Relaxed structures from a DFT study of Sn on N's site at the intrinsic stacking fault on (111) in BN (F-43m)

They can include metastable forms and reference structures, such as a clean host or a free molecule. Learned potentials proposed many of the starting structures, and made any amorphous part.

A guest at one site (B132N131Sn, charge -1), relaxed in r2SCAN:
264
Lattice="7.6573 -4.4209 0 0 8.8419 0 0 0 22.9619" pbc="T T T"
N 6.382 -2.215 1.541
N 2.553 -0.005 1.54
N 5.105 -0.005 1.54
N 1.277 2.205 1.54
N 3.83 2.206 1.541
N 6.382 2.205 1.54
N 0.001 4.415 1.54
N 2.553 4.415 1.54
N 5.106 4.416 1.54
N 1.277 6.626 1.541
N 3.829 6.626 1.54
N 0.001 8.837 1.54
B 3.829 -0.742 2.059
B 6.381 -0.742 2.06
B 0.001 1.469 2.06
B 2.553 1.469 2.06
B 5.106 1.469 2.06
B 1.277 3.678 2.059
B 3.83 3.679 2.06
B 6.383 3.679 2.059
B 0.001 5.889 2.06
B 2.553 5.889 2.06
B 5.105 5.89 2.06
B 1.277 8.1 2.06
N 3.828 -0.741 3.611
N 6.38 -0.741 3.614
N 0 1.469 3.613
N 2.554 1.469 3.613
N 5.107 1.469 3.614
N 1.277 3.677 3.611
N 3.831 3.68 3.614
N 6.383 3.68 3.611
N 0.001 5.888 3.614
N 2.553 5.888 3.614
N 5.104 5.89 3.614
N 1.277 8.099 3.613
B 5.102 -1.476 4.134
B 1.277 0.732 4.136
B 3.831 0.732 4.134
B 6.382 0.732 4.138
B 0 2.943 4.134
B 2.554 2.943 4.134
B 5.11 2.944 4.134
B 1.277 5.148 4.134
B 3.829 5.153 4.138
B 6.381 5.153 4.134
B 0.001 7.362 4.134
B 2.553 7.362 4.134
N 5.098 -1.474 5.683
N 7.655 -1.477 5.683
N 1.277 0.732 5.685
N 3.832 0.734 5.683
N 6.382 0.732 5.692
N 2.557 2.944 5.683
N 5.113 2.946 5.683
N 1.277 5.144 5.683
N 3.829 5.153 5.692
N 6.379 5.155 5.683
N 0.001 7.359 5.683
N 2.553 7.359 5.683
B 6.37 -2.209 6.201
B 2.556 -0.007 6.207
B 5.103 -0.002 6.215
B 1.277 2.209 6.207
B 3.841 2.212 6.201
B 6.386 2.206 6.215
B 0 4.412 6.215
B 2.554 4.412 6.215
B 5.109 4.419 6.215
B 7.655 4.414 6.207
B 1.277 6.613 6.201
B 3.826 6.627 6.215
N 6.359 -2.202 7.737
N 2.561 -0.009 7.747
N 1.277 2.214 7.747
N 3.852 2.219 7.737
N 7.651 4.412 7.747
N 1.277 6.6 7.737
N 5.102 0 7.771
N 7.656 -0.011 7.771
N 6.388 2.206 7.771
N 2.556 4.41 7.771
N 5.109 4.421 7.771
N 3.823 6.627 7.771
B 7.626 -2.934 8.251
B 3.824 -0.739 8.298
B 6.372 -0.739 8.293
B 2.585 1.487 8.251
B 5.113 1.475 8.293
B 1.277 3.672 8.298
B 3.839 3.682 8.293
B 6.388 3.682 8.298
B 0.003 5.88 8.293
B 2.551 5.88 8.293
B 5.099 5.896 8.293
B 1.277 8.063 8.251
N 7.606 -2.923 9.756
N 2.605 1.498 9.756
N 1.277 8.04 9.756
N 3.822 -0.738 9.865
N 6.369 -0.736 9.853
N 5.117 1.477 9.853
N 1.277 3.67 9.865
N 3.842 3.685 9.853
N 6.389 3.683 9.865
N 0.002 5.876 9.853
N 2.552 5.876 9.853
N 5.094 5.898 9.853
B 1.277 0.732 10.025
B 6.369 -3.674 10.384
B 5.094 -1.472 10.396
B 7.638 -1.475 10.384
B 3.842 0.747 10.384
B 6.382 0.732 10.389
B 2.573 2.946 10.384
B 5.117 2.949 10.396
B 1.277 5.139 10.396
B 3.829 5.153 10.389
B 0.008 7.344 10.384
B 2.546 7.344 10.384
N 5.091 -1.47 11.975
N 7.588 -1.393 11.983
Sn 1.277 0.732 11.958
N 3.938 0.75 11.983
N 6.382 0.732 11.97
N 7.619 2.839 11.983
N 2.624 3.027 11.983
N 5.121 2.951 11.975
N 1.277 5.135 11.975
N 3.829 5.153 11.97
N 6.273 5.171 11.983
N 2.592 7.26 11.983
B 3.83 -0.742 12.51
B 6.353 -0.702 12.501
B 7.638 1.423 12.501
B 5.155 1.474 12.501
B 1.277 3.68 12.51
B 3.858 3.719 12.501
B 6.381 3.678 12.51
B 2.573 5.844 12.501
B 5.057 5.895 12.501
B 7.37 -2.786 12.639
B 2.841 1.635 12.639
B 1.277 7.767 12.639
N 3.821 -0.737 14.103
N 6.367 -0.728 14.103
N 7.653 1.448 14.103
N 5.126 1.474 14.103
N 1.277 3.669 14.103
N 3.844 3.693 14.103
N 6.39 3.684 14.103
N 2.558 5.869 14.103
N 5.086 5.895 14.103
N 7.595 -2.916 14.183
N 2.616 1.505 14.183
N 1.277 8.027 14.183
B 5.096 -1.473 14.617
B 7.639 -1.465 14.648
B 1.277 0.732 14.632
B 3.851 0.741 14.648
B 6.382 0.732 14.626
B 5.115 2.948 14.617
B 7.656 2.919 14.648
B 2.572 2.956 14.648
B 1.277 5.142 14.617
B 3.829 5.153 14.626
B 6.361 5.162 14.648
B 2.556 7.34 14.648
N 5.106 -1.479 16.195
N 7.656 -1.465 16.211
N 1.277 0.732 16.201
N 3.842 0.727 16.211
N 6.382 0.732 16.2
N 5.105 2.942 16.195
N 7.647 2.933 16.211
N 2.555 2.956 16.211
N 6.369 5.148 16.211
N 1.277 5.153 16.195
N 3.829 5.153 16.2
N 2.564 7.354 16.211
B 6.379 -2.214 16.713
B 2.558 -0.008 16.712
B 5.11 -0.008 16.716
B 1.277 2.211 16.712
B 3.832 2.207 16.713
B 6.377 2.203 16.716
B 0.001 4.421 16.716
B 2.553 4.421 16.716
B 5.101 4.413 16.716
B 7.653 4.413 16.712
B 1.277 6.623 16.713
B 3.834 6.624 16.716
N 6.381 -2.215 18.279
N 2.554 -0.006 18.278
N 5.108 -0.007 18.282
N 1.277 2.207 18.278
N 3.83 2.206 18.279
N 6.379 2.204 18.282
N 0.001 4.419 18.282
N 2.553 4.419 18.282
N 5.103 4.414 18.282
N 1.277 6.625 18.279
N 3.833 6.625 18.282
N 0 8.836 18.278
B 3.831 -0.743 18.792
B 6.383 -0.742 18.793
B 0.001 1.469 18.79
B 2.553 1.469 18.79
B 5.105 1.468 18.793
B 1.277 3.681 18.792
B 3.829 3.679 18.793
B 6.38 3.678 18.792
B 0 5.89 18.793
B 2.554 5.89 18.793
B 5.106 5.889 18.793
B 1.277 8.1 18.79
N 3.83 -0.742 20.355
N 6.382 -0.742 20.356
N 0.001 1.469 20.354
N 2.553 1.469 20.354
N 5.105 1.468 20.356
N 1.277 3.679 20.355
N 3.829 3.679 20.356
N 6.382 3.679 20.355
N 0.001 5.89 20.356
N 2.553 5.89 20.356
N 5.106 5.889 20.356
N 1.277 8.1 20.354
B 5.106 -1.479 20.87
B 1.277 0.732 20.868
B 3.829 0.732 20.869
B 6.382 0.732 20.87
B 0.001 2.942 20.869
B 2.553 2.942 20.869
B 5.105 2.942 20.87
B 1.277 5.153 20.87
B 3.829 5.153 20.87
B 6.382 5.153 20.869
B 0.001 7.363 20.869
B 2.553 7.363 20.869
N 5.106 -1.479 22.429
N 1.277 0.732 22.428
N 3.829 0.732 22.429
N 6.382 0.732 22.429
N 0.001 2.942 22.429
N 2.553 2.942 22.429
N 5.106 2.942 22.429
N 1.277 5.153 22.429
N 3.829 5.153 22.429
N 6.382 5.153 22.429
N 0.001 7.363 22.429
N 2.553 7.363 22.429
B 6.382 -2.216 22.946
B 2.553 -0.005 22.946
B 5.106 -0.005 22.946
B 1.277 2.205 22.946
B 3.83 2.205 22.946
B 6.382 2.205 22.946
B 0.001 4.416 22.946
B 2.553 4.416 22.946
B 5.106 4.416 22.946
B 1.277 6.626 22.946
B 3.829 6.626 22.946
B 0.001 8.837 22.946

A guest at one site (B132N131Sn, charge -1), relaxed in r2SCAN:
264
Lattice="7.6573 -4.4209 0 0 8.8419 0 0 0 22.9619" pbc="T T T"
N 6.377 -2.213 1.552
N 2.548 -0.002 1.553
N 5.1 -0.002 1.551
N 7.653 -0.002 1.552
N 1.272 2.208 1.553
N 3.824 2.208 1.553
N 6.377 2.208 1.552
N 2.548 4.419 1.551
N 5.1 4.419 1.552
N 7.653 4.419 1.551
N 1.272 6.629 1.552
N 3.824 6.629 1.552
B 7.653 -2.95 2.069
B 3.824 -0.739 2.069
B 6.376 -0.739 2.068
B 2.548 1.471 2.07
B 5.1 1.471 2.069
B 7.653 1.471 2.069
B 1.272 3.682 2.069
B 3.824 3.682 2.069
B 6.377 3.682 2.068
B 2.548 5.892 2.068
B 5.1 5.892 2.069
B 1.272 8.103 2.069
N 7.653 -2.949 3.625
N 3.824 -0.739 3.625
N 6.376 -0.739 3.625
N 2.548 1.471 3.626
N 5.1 1.472 3.625
N 7.653 1.471 3.625
N 1.272 3.682 3.625
N 3.824 3.682 3.625
N 6.377 3.682 3.625
N 2.548 5.892 3.625
N 5.1 5.892 3.625
N 1.272 8.103 3.625
B 5.1 -1.476 4.144
B 7.652 -1.475 4.144
B 1.272 0.735 4.144
B 3.824 0.735 4.144
B 6.376 0.735 4.144
B 2.548 2.945 4.144
B 5.101 2.945 4.144
B 7.653 2.945 4.144
B 1.272 5.155 4.144
B 3.824 5.155 4.144
B 6.377 5.156 4.144
B 2.548 7.365 4.144
N 5.099 -1.476 5.697
N 7.651 -1.475 5.696
N 1.271 0.734 5.697
N 3.825 0.734 5.697
N 6.376 0.736 5.697
N 2.548 2.946 5.697
N 5.102 2.946 5.696
N 7.654 2.945 5.697
N 1.271 5.155 5.697
N 3.825 5.155 5.697
N 6.377 5.156 5.697
N 2.548 7.364 5.696
B 6.375 -2.211 6.218
B 2.548 -0.004 6.218
B 5.1 -0.002 6.22
B 7.65 -0.001 6.218
B 1.27 2.209 6.218
B 3.826 2.209 6.218
B 6.379 2.21 6.218
B 2.548 4.419 6.22
B 5.103 4.42 6.218
B 7.653 4.419 6.22
B 1.272 6.627 6.218
B 3.824 6.627 6.218
N 6.373 -2.21 7.769
N 2.548 -0.007 7.765
N 5.101 -0.003 7.771
N 7.649 0 7.769
N 1.268 2.211 7.765
N 3.828 2.211 7.765
N 6.381 2.211 7.769
N 2.548 4.42 7.771
N 5.104 4.421 7.769
N 7.652 4.418 7.771
N 1.272 6.625 7.769
N 3.824 6.625 7.769
B 7.646 -2.945 8.289
B 3.824 -0.747 8.289
B 6.375 -0.738 8.298
B 2.548 1.471 8.285
B 5.107 1.476 8.289
B 7.653 1.471 8.296
B 1.265 3.685 8.289
B 3.831 3.685 8.289
B 6.378 3.683 8.298
B 2.548 5.891 8.298
B 5.1 5.892 8.296
B 1.272 8.095 8.289
N 7.638 -2.946 9.832
N 3.828 -0.753 9.832
N 2.548 1.471 9.816
N 5.115 1.475 9.832
N 1.261 3.693 9.832
N 3.834 3.693 9.832
N 1.268 8.089 9.832
N 6.378 -0.74 9.854
N 7.653 1.471 9.851
N 6.375 3.681 9.854
N 2.548 5.894 9.854
N 5.1 5.892 9.851
B 1.238 0.715 10.335
B 3.857 0.715 10.335
B 2.548 2.983 10.335
B 5.105 -1.48 10.384
B 7.655 -1.477 10.383
B 6.383 0.733 10.384
B 5.098 2.944 10.383
B 7.648 2.941 10.384
B 1.27 5.162 10.384
B 3.826 5.162 10.384
B 6.371 5.154 10.384
B 2.548 7.369 10.383
N 1.224 0.707 11.856
N 3.872 0.707 11.856
N 2.548 3 11.856
N 2.548 -1.47 11.962
N 5.11 -1.483 11.954
N 6.388 0.73 11.954
N 0.001 2.942 11.962
N 5.095 2.942 11.962
N 7.643 2.937 11.954
N 1.27 5.168 11.954
N 3.826 5.168 11.954
N 6.365 5.151 11.954
B 2.548 1.471 12.159
B 7.642 -2.964 12.487
B 3.843 -0.741 12.487
B 6.386 -0.744 12.498
B 5.112 1.457 12.487
B 7.653 1.471 12.497
B 1.279 3.699 12.487
B 3.817 3.699 12.487
B 6.367 3.677 12.498
B 2.548 5.903 12.498
B 5.1 5.892 12.497
B 1.253 8.101 12.487
N 7.544 -2.968 14.083
N 3.895 -0.824 14.083
N 6.391 -0.747 14.076
Sn 2.548 1.471 14.087
N 5.209 1.453 14.083
N 7.653 1.471 14.08
N 6.362 3.674 14.076
N 1.234 3.785 14.083
N 3.862 3.785 14.083
N 2.548 5.909 14.076
N 5.1 5.892 14.08
N 1.201 8.018 14.083
B 5.131 -1.513 14.602
B 7.652 -1.475 14.603
B 6.424 0.727 14.602
B 5.101 2.945 14.603
B 7.623 2.908 14.602
B 6.33 5.148 14.602
B 1.255 5.2 14.602
B 3.841 5.2 14.602
B 2.548 7.365 14.603
B 0.982 0.567 14.741
B 4.114 0.567 14.741
B 2.548 3.28 14.741
N 2.548 -1.471 16.181
N 5.116 -1.487 16.195
N 6.394 0.727 16.195
N 0 2.943 16.181
N 5.096 2.943 16.181
N 7.637 2.934 16.195
N 6.359 5.147 16.195
N 1.27 5.175 16.195
N 3.826 5.175 16.195
N 1.207 0.697 16.279
N 3.889 0.697 16.279
N 2.548 3.02 16.279
B 3.831 -2.206 16.704
B 6.378 -2.222 16.704
B 2.548 -0.01 16.72
B 1.265 2.212 16.72
B 3.831 2.212 16.72
B 6.375 2.199 16.704
B 0.004 4.422 16.704
B 5.092 4.422 16.704
B 1.265 6.635 16.704
B 5.13 -0.019 16.753
B 7.623 4.402 16.753
B 2.548 4.453 16.753
N 3.826 -2.206 18.281
N 6.381 -2.217 18.281
N 2.548 -0.006 18.291
N 5.124 -0.016 18.311
N 1.268 2.21 18.291
N 3.828 2.21 18.291
N 6.372 2.204 18.281
N 0.002 4.417 18.281
N 2.548 4.446 18.311
N 5.094 4.417 18.281
N 7.63 4.405 18.311
N 1.27 6.636 18.281
B 7.649 -2.954 18.802
B 3.83 -0.74 18.801
B 6.388 -0.745 18.806
B 2.548 1.471 18.795
B 5.104 1.467 18.801
B 7.653 1.471 18.79
B 1.274 3.688 18.801
B 3.822 3.688 18.801
B 6.365 3.675 18.806
B 2.548 5.905 18.806
B 5.1 5.892 18.79
B 1.266 8.102 18.802
N 7.652 -2.95 20.367
N 3.825 -0.739 20.367
N 6.384 -0.743 20.369
N 2.548 1.471 20.363
N 5.101 1.471 20.367
N 7.653 1.471 20.361
N 1.272 3.683 20.367
N 3.824 3.683 20.367
N 6.369 3.678 20.369
N 2.548 5.901 20.369
N 5.1 5.892 20.361
N 1.27 8.102 20.367
B 5.102 -1.477 20.877
B 7.655 -1.477 20.881
B 1.271 0.734 20.877
B 3.825 0.734 20.877
B 6.378 0.733 20.877
B 2.548 2.945 20.877
B 5.098 2.944 20.881
B 7.651 2.944 20.877
B 1.272 5.158 20.877
B 3.824 5.158 20.877
B 6.375 5.154 20.877
B 2.548 7.369 20.881
N 5.101 -1.476 22.44
N 7.654 -1.477 22.442
N 1.272 0.735 22.44
N 3.824 0.735 22.44
N 6.377 0.734 22.44
N 2.548 2.945 22.44
N 5.099 2.944 22.442
N 7.652 2.944 22.44
N 1.272 5.156 22.44
N 3.824 5.156 22.44
N 6.376 5.155 22.44
N 2.548 7.368 22.442
B 6.377 -2.213 22.955
B 2.548 -0.002 22.955
B 5.101 -0.002 22.954
B 7.653 -0.002 22.955
B 1.272 2.208 22.955
B 3.824 2.208 22.955
B 6.376 2.208 22.955
B 2.548 4.419 22.954
B 5.1 4.419 22.955
B 7.653 4.419 22.954
B 1.272 6.63 22.955
B 3.824 6.63 22.955

A guest at one site (B132N131Sn, charge -1), relaxed in r2SCAN:
264
Lattice="7.6573 -4.4209 0 0 8.8419 0 0 0 22.9619" pbc="T T T"
N 3.83 -2.212 1.531
N 6.381 -2.209 1.531
N 0.003 0.001 1.528
N 2.554 0 1.531
N 5.105 0.001 1.528
N 1.277 2.211 1.531
N 3.831 2.211 1.531
N 6.384 2.212 1.531
N 0 4.422 1.531
N 2.554 4.42 1.528
N 5.108 4.422 1.531
N 1.278 6.63 1.531
B 5.106 -2.947 2.054
B 1.278 -0.738 2.052
B 3.83 -0.738 2.052
B 6.379 -0.734 2.051
B 0 1.475 2.052
B 2.554 1.474 2.054
B 5.107 1.475 2.052
B 1.277 3.685 2.052
B 3.831 3.685 2.052
B 6.386 3.687 2.051
B 0.001 5.895 2.054
B 2.554 5.89 2.051
N 5.106 -2.947 3.609
N 7.656 -2.945 3.601
N 3.83 -0.74 3.601
N 6.375 -0.732 3.6
N 2.554 1.474 3.604
N 5.109 1.476 3.601
N 1.274 3.686 3.601
N 3.833 3.686 3.601
N 6.39 3.688 3.6
N 0.001 5.895 3.609
N 2.554 5.887 3.6
N 1.278 8.102 3.601
B 6.385 -3.681 4.131
B 5.103 -1.473 4.131
B 7.647 -1.467 4.118
B 1.274 0.735 4.125
B 3.833 0.735 4.125
B 6.38 0.74 4.131
B 2.554 2.951 4.125
B 5.118 2.954 4.118
B 1.277 5.155 4.131
B 3.831 5.155 4.131
B 0.005 7.369 4.131
B 2.554 7.355 4.118
N 6.385 -3.68 5.687
N 5.102 -1.474 5.687
N 7.636 -1.46 5.654
N 1.269 0.732 5.667
N 3.838 0.732 5.667
N 6.38 0.741 5.687
N 2.554 2.957 5.667
N 5.129 2.961 5.654
N 1.275 5.154 5.687
N 3.832 5.154 5.687
N 2.554 7.343 5.654
N 0.006 7.368 5.687
B 6.377 -2.205 6.21
B 0.004 0.002 6.214
B 2.554 -0.038 6.17
B 5.104 0.002 6.214
B 7.651 0.003 6.21
B 1.245 2.23 6.17
B 3.863 2.23 6.171
B 6.388 2.216 6.21
B 2.554 4.418 6.214
B 5.114 4.424 6.21
B 1.279 6.624 6.21
B 3.829 6.624 6.21
N 2.554 -0.061 7.676
N 1.224 2.242 7.676
N 3.883 2.242 7.676
N 6.374 -2.207 7.77
N 0.001 0 7.779
N 5.107 0 7.779
N 7.651 0.006 7.77
N 6.391 2.214 7.77
N 2.554 4.422 7.779
N 5.114 4.427 7.77
N 1.276 6.622 7.77
N 3.831 6.622 7.77
B 2.554 1.474 7.94
B 5.106 -2.947 8.302
B 7.644 -2.946 8.299
B 3.836 -0.75 8.299
B 6.384 -0.737 8.309
B 5.121 1.475 8.299
B 1.269 3.696 8.299
B 3.838 3.696 8.299
B 6.381 3.684 8.309
B 0.001 5.895 8.302
B 2.554 5.896 8.309
B 1.271 8.092 8.299
N 7.551 -2.954 9.884
N 5.106 -2.947 9.871
N 3.89 -0.827 9.884
N 6.392 -0.742 9.876
Sn 2.554 1.474 9.866
N 5.215 1.467 9.884
N 6.373 3.679 9.876
N 1.229 3.782 9.884
N 3.878 3.782 9.884
N 0.001 5.895 9.871
N 2.554 5.905 9.876
N 1.217 8.015 9.884
B 5.13 -1.513 10.398
B 7.651 -1.469 10.412
B 6.429 0.736 10.398
B 7.635 2.908 10.398
B 5.114 2.952 10.412
B 1.255 5.198 10.398
B 3.853 5.199 10.398
B 6.336 5.157 10.398
B 2.554 7.36 10.412
B 0.988 0.57 10.534
B 4.12 0.57 10.534
B 2.554 3.283 10.534
N 2.554 -1.465 12.003
N 5.12 -1.487 12.001
N 6.402 0.732 12.001
N 0.009 2.943 12.003
N 5.099 2.943 12.003
N 7.645 2.933 12.001
N 1.272 5.177 12.001
N 3.835 5.177 12.001
N 6.363 5.153 12.001
N 1.212 0.7 12.08
N 3.895 0.7 12.08
N 2.554 3.023 12.08
B 5.106 -2.947 12.527
B 6.391 -0.741 12.52
B 2.554 1.474 12.535
B 6.374 3.68 12.52
B 0.001 5.895 12.527
B 2.554 5.904 12.52
B 7.637 -2.956 12.553
B 3.848 -0.751 12.553
B 5.128 1.465 12.553
B 1.275 3.707 12.553
B 3.833 3.707 12.553
B 1.259 8.091 12.553
N 5.106 -2.947 14.114
N 7.647 -2.941 14.127
N 3.831 -0.749 14.127
N 6.38 -0.735 14.11
N 2.554 1.474 14.116
N 5.118 1.48 14.127
N 1.267 3.691 14.127
N 3.841 3.691 14.127
N 6.385 3.686 14.11
N 0.001 5.895 14.114
N 2.554 5.892 14.11
N 1.277 8.093 14.127
B 6.379 -3.683 14.631
B 5.107 -1.476 14.631
B 7.652 -1.469 14.635
B 1.274 0.735 14.63
B 3.833 0.735 14.63
B 6.386 0.738 14.631
B 2.554 2.951 14.63
B 5.113 2.951 14.635
B 1.275 5.16 14.631
B 3.832 5.16 14.631
B 0 7.365 14.631
B 2.554 7.361 14.635
N 5.108 -1.474 16.197
N 1.277 0.737 16.195
N 3.831 0.737 16.195
N 6.384 0.736 16.197
N -0.001 2.949 16.199
N 2.554 2.948 16.195
N 5.108 2.949 16.199
N 1.278 5.16 16.197
N 3.83 5.16 16.197
N 6.381 5.157 16.197
N -0.001 7.367 16.197
N 2.554 7.366 16.199
B 3.831 -2.21 16.711
B 6.382 -2.211 16.711
B 0 0 16.708
B 2.554 0 16.708
B 5.108 0 16.708
B 1.277 2.211 16.708
B 3.831 2.211 16.708
B 6.383 2.21 16.711
B 0.002 4.422 16.711
B 2.554 4.423 16.708
B 5.106 4.422 16.711
B 1.277 6.632 16.711
N 3.83 -2.21 18.273
N 6.382 -2.211 18.273
N 0.001 0 18.272
N 2.554 0 18.271
N 5.106 0 18.272
N 1.278 2.211 18.271
N 3.83 2.211 18.271
N 6.383 2.21 18.273
N 0.002 4.421 18.273
N 2.554 4.421 18.272
N 5.106 4.421 18.273
N 1.277 6.632 18.273
B 5.106 -2.947 18.787
B 1.278 -0.736 18.786
B 3.83 -0.736 18.786
B 6.383 -0.737 18.787
B 0.001 1.474 18.786
B 2.554 1.474 18.785
B 5.106 1.474 18.786
B 1.278 3.684 18.786
B 3.83 3.684 18.786
B 6.382 3.684 18.787
B 0.001 5.895 18.787
B 2.554 5.895 18.787
N 5.106 -2.947 20.346
N 1.278 -0.736 20.346
N 3.83 -0.736 20.346
N 6.382 -0.736 20.346
N 0.002 1.474 20.346
N 2.554 1.474 20.345
N 5.106 1.474 20.346
N 1.278 3.684 20.346
N 3.83 3.684 20.346
N 6.383 3.684 20.346
N 0.001 5.895 20.346
N 2.554 5.895 20.346
B 6.383 -3.684 20.863
B 2.554 -1.473 20.863
B 5.106 -1.473 20.863
B 1.278 0.737 20.863
B 3.83 0.737 20.863
B 6.382 0.737 20.863
B 0.001 2.948 20.863
B 2.554 2.947 20.863
B 5.106 2.948 20.863
B 1.278 5.158 20.863
B 3.83 5.158 20.863
B 0.002 7.369 20.863
N 6.383 -3.684 22.419
N 2.554 -1.474 22.42
N 5.106 -1.473 22.419
N 1.278 0.737 22.419
N 3.83 0.737 22.419
N 6.382 0.737 22.419
N 0.001 2.948 22.42
N 2.554 2.947 22.419
N 5.107 2.948 22.42
N 1.278 5.158 22.419
N 3.83 5.158 22.419
N 0.002 7.369 22.419
B 3.83 -2.211 22.939
B 6.382 -2.21 22.939
B 0.002 0.001 22.938
B 2.554 0 22.939
B 5.106 0.001 22.938
B 1.278 2.211 22.939
B 3.83 2.211 22.939
B 6.383 2.211 22.939
B 0.001 4.422 22.939
B 2.554 4.42 22.938
B 5.107 4.422 22.939
B 1.278 6.631 22.939
